Relaxed structures from a DFT study of gaseous PbH4; name: lead tetrahydride

They can include metastable forms and fragments. An ion may have rearranged or come apart. Learned potentials proposed many of the starting structures.

The neutral form of PbH4 (4 H and 1 Pb atoms, singlet), relaxed in ωB97X-D3(BJ):
5
pbc="F F F"
Pb 0 0 0
H -0.169 1.305 -1.141
H -0.902 0.37 1.443
H 1.682 -0.205 0.404
H -0.611 -1.471 -0.705

The cation of PbH4 (4 H and 1 Pb atoms, charge +1, doublet), relaxed in ωB97X-D3(BJ):
5
pbc="F F F"
Pb 0.336 0.895 0.495
H 0.505 1.364 -1.213
H -1.251 0.662 1.263
H 0.43 -1.379 -0.566
H -0.02 -1.541 0.021

The anion of PbH4 (4 H and 1 Pb atoms, charge -1, doublet), relaxed in ωB97X-D3(BJ):
5
pbc="F F F"
Pb -0.161 0.291 0.039
H 0.235 1.191 -1.716
H -0.926 0.057 1.889
H 1.557 -0.218 0.432
H -0.705 -1.322 -0.644
